Relaxed surfaces of Ti12LiZn5O30 (Cm)

Miller indices refer to the conventional cell with roughly a = 9.8 Å, b = 11.2 Å, c = 10.1 Å, beta = 90.3°. A slab's termination, or an adsorbate's site, needn't be the most stable one. Unless it was free, the lattice is the bulk crystal's, which may come from another functional.

A (001) slab (1 Li, 30 O, 12 Ti and 5 Zn atoms, net moment 0.9 μB), relaxed in r2SCAN with the first 21 atoms held:
48
Lattice="7.4063 0 0 -0.9742 7.3419 0 0 0 24.6607" pbc="T T F"
Ti 0.861 0.982 10.431
Ti 5.434 3.374 10.503
O 4.396 5.018 10.464
Ti 2.63 5.831 10.503
O 2.553 0.058 10.595
O -0.278 2.539 10.595
O 1.975 2.254 11.709
O 6.606 4.731 11.717
O 3.821 7.171 11.717
Ti 3.689 1.395 11.838
Ti 0.898 3.841 11.838
Ti 5.541 6.325 11.849
O 0.25 0.286 12.272
O 4.821 2.778 12.271
O 2.12 5.144 12.271
O 3.154 0.748 13.626
O 0.327 3.225 13.626
O 4.946 5.646 13.604
Zn 1.124 1.283 13.746
Zn 5.74 3.778 13.702
Zn 2.99 6.187 13.702
O 5.669 6.47 7.101
Ti 5.191 5.925 8.616
Zn 3.294 0.9 8.768
O 1.491 1.701 8.785
Zn 0.459 3.383 8.768
O 6.093 4.182 8.767
O 3.344 6.59 8.767
O 4.304 2.075 9.95
O 1.491 4.539 9.95
O 6.116 6.981 9.942
O 4.823 2.762 15.08
O 2.104 5.144 15.08
O 0.179 0.205 15.238
Ti 5.484 6.259 15.368
O 1.971 2.25 15.491
O 6.649 4.742 15.491
O 3.826 7.215 15.491
Ti 3.636 1.39 15.846
Ti 0.899 3.788 15.846
Ti 5.418 3.425 16.677
Ti 2.682 5.821 16.677
Li 0.949 1.083 16.755
O 2.73 0.044 16.911
O -0.316 2.712 16.911
O 4.567 5.213 16.893
O 4.25 2.221 17.376
O 1.643 4.505 17.376

A (001) slab (1 Li, 30 O, 12 Ti and 5 Zn atoms, net moment 0.8 μB), relaxed in r2SCAN with the first 25 atoms held:
48
Lattice="7.4063 0 0 -0.9742 7.3419 0 0 0 24.6607" pbc="T T F"
O 5.669 6.47 5.851
Ti 5.191 5.925 7.366
Zn 3.294 0.9 7.518
O 1.491 1.701 7.535
Zn 0.459 3.383 7.518
O 6.093 4.182 7.517
O 3.344 6.59 7.517
O 4.304 2.075 8.7
O 1.491 4.539 8.7
O 6.116 6.981 8.692
Ti 0.861 0.982 9.181
O 4.396 5.018 9.214
O 2.553 0.058 9.345
O -0.278 2.539 9.345
Ti 5.434 3.374 9.253
Ti 2.63 5.831 9.253
O 1.975 2.254 10.459
O 6.606 4.731 10.467
O 3.821 7.171 10.467
Ti 3.689 1.395 10.588
Ti 0.898 3.841 10.588
Ti 5.541 6.325 10.599
O 0.25 0.286 11.022
O 4.821 2.778 11.021
O 2.12 5.144 11.021
O 3.079 0.778 12.304
O 0.366 3.155 12.304
Zn 5.867 3.674 12.416
O 4.972 5.676 12.36
Zn 2.871 6.3 12.416
Zn 1.133 1.293 12.601
O 4.884 2.77 13.846
O 2.104 5.206 13.846
O 0.199 0.227 14.035
Ti 5.493 6.27 14.083
O 6.694 4.747 14.224
O 3.825 7.26 14.224
O 2.017 2.302 14.32
Ti 3.678 1.457 14.677
Ti 0.961 3.838 14.677
Ti 5.481 3.485 15.424
Ti 2.734 5.891 15.424
Li 0.971 1.108 15.553
O 4.614 5.266 15.623
O 2.782 0.095 15.722
O -0.272 2.77 15.722
O 4.302 2.298 16.166
O 1.712 4.567 16.166

A (001) slab (1 Li, 30 O, 12 Ti and 5 Zn atoms, net moment 0.8 μB), relaxed in r2SCAN with the first 23 atoms held:
48
Lattice="7.4063 0 0 -0.9742 7.3419 0 0 0 24.6607" pbc="T T F"
O 4.25 2.221 6.035
O 1.643 4.505 6.035
O 2.73 0.044 6.5
O -0.316 2.712 6.5
O 4.567 5.213 6.517
Li 0.949 1.083 6.655
Ti 5.418 3.425 6.733
Ti 2.682 5.821 6.733
Ti 3.636 1.39 7.564
Ti 0.899 3.788 7.564
O 1.971 2.25 7.92
O 6.649 4.742 7.92
O 3.826 7.215 7.92
Ti 5.484 6.259 8.043
O 0.179 0.205 8.173
O 4.823 2.762 8.331
O 2.104 5.144 8.331
Zn 1.124 1.283 9.665
Zn 5.74 3.778 9.709
Zn 2.99 6.187 9.709
O 3.154 0.748 9.784
O 0.327 3.225 9.784
O 4.946 5.646 9.807
O 0.258 0.294 11.114
O 4.844 2.752 11.138
O 2.091 5.164 11.138
Ti 3.7 1.384 11.481
Ti 0.885 3.85 11.481
Ti 5.558 6.344 11.635
O 2.002 2.286 11.708
O 6.616 4.764 11.678
O 3.852 7.185 11.678
O 2.548 0.076 12.772
O -0.26 2.536 12.772
Ti 0.887 1.012 12.948
Ti 5.404 3.382 12.945
O 4.367 4.985 12.86
Ti 2.641 5.802 12.945
O 4.313 2.088 13.49
O 1.503 4.55 13.49
O 6.119 6.985 13.458
Zn 3.284 0.894 14.605
O 1.487 1.697 14.62
Zn 0.454 3.373 14.605
O 6.084 4.184 14.63
O 3.348 6.581 14.63
Ti 5.208 5.945 14.815
O 5.708 6.515 16.286

A (001) slab with F added as an adsorbate (1 F, 1 Li, 30 O, 12 Ti and 5 Zn atoms), relaxed in r2SCAN with the first 23 atoms held:
49
Lattice="7.4063 0 0 -0.9742 7.3419 0 0 0 24.6607" pbc="T T F"
O 4.25 2.221 6.035
O 1.643 4.505 6.035
O 2.73 0.044 6.5
O -0.316 2.712 6.5
O 4.567 5.213 6.517
Li 0.949 1.083 6.655
Ti 5.418 3.425 6.733
Ti 2.682 5.821 6.733
Ti 3.636 1.39 7.564
Ti 0.899 3.788 7.564
O 1.971 2.25 7.92
O 6.649 4.742 7.92
O 3.826 7.215 7.92
Ti 5.484 6.259 8.043
O 0.179 0.205 8.173
O 4.823 2.762 8.331
O 2.104 5.144 8.331
Zn 1.124 1.283 9.665
Zn 5.74 3.778 9.709
Zn 2.99 6.187 9.709
O 3.154 0.748 9.784
O 0.327 3.225 9.784
O 4.946 5.646 9.807
O 0.267 0.304 11.143
O 4.813 2.778 11.176
O 2.116 5.135 11.177
Ti 3.687 1.358 11.435
Ti 0.852 3.824 11.436
Ti 5.557 6.344 11.569
O 6.629 4.787 11.718
O 3.873 7.203 11.716
O 2.003 2.286 11.78
O 2.563 0.079 12.797
O -0.257 2.553 12.789
Ti 2.605 5.789 12.935
Ti 0.919 1.05 12.959
Ti 5.4 3.355 12.955
O 4.397 5.026 12.963
O 6.125 6.995 13.508
O 4.354 2.107 13.593
O 1.521 4.593 13.601
Zn 3.29 0.898 14.614
Zn 0.447 3.387 14.621
O 6.07 4.213 14.649
Ti 5.16 5.937 14.645
O 1.469 1.683 14.655
O 3.382 6.58 14.669
F 6.421 0.11 16.308
O 5.812 6.039 16.421

A (001) slab (1 Li, 30 O, 12 Ti and 5 Zn atoms, net moment 1 μB), relaxed in r2SCAN with the first 23 atoms held:
48
Lattice="7.4063 0 0 -0.9742 7.3419 0 0 0 24.6607" pbc="T T F"
O 4.25 2.221 6.035
O 1.643 4.505 6.035
O 2.73 0.044 6.5
O -0.316 2.712 6.5
O 4.567 5.213 6.517
Li 0.949 1.083 6.655
Ti 5.418 3.425 6.733
Ti 2.682 5.821 6.733
Ti 3.636 1.39 7.564
Ti 0.899 3.788 7.564
O 1.971 2.25 7.92
O 6.649 4.742 7.92
O 3.826 7.215 7.92
Ti 5.484 6.259 8.043
O 0.179 0.205 8.173
O 4.823 2.762 8.331
O 2.104 5.144 8.331
Zn 1.124 1.283 9.665
Zn 5.74 3.778 9.709
Zn 2.99 6.187 9.709
O 3.154 0.748 9.784
O 0.327 3.225 9.784
O 4.946 5.646 9.807
O 0.268 0.306 11.146
O 4.826 2.765 11.178
O 2.108 5.146 11.178
Ti 3.676 1.351 11.436
Ti 0.857 3.823 11.435
Ti 5.559 6.345 11.577
O 6.632 4.788 11.718
O 3.874 7.203 11.718
O 2.008 2.292 11.777
O 2.57 0.092 12.792
O -0.247 2.559 12.793
Ti 5.402 3.351 12.931
O 4.383 5.001 12.937
Ti 2.613 5.796 12.932
Ti 0.908 1.036 12.967
O 6.129 6.996 13.512
O 4.365 2.125 13.61
O 1.532 4.608 13.61
Zn 3.291 0.91 14.616
Zn 0.47 3.383 14.616
O 1.472 1.679 14.661
O 6.111 4.245 14.667
Ti 5.163 5.892 14.652
O 3.405 6.615 14.666
O 5.479 6.213 16.432
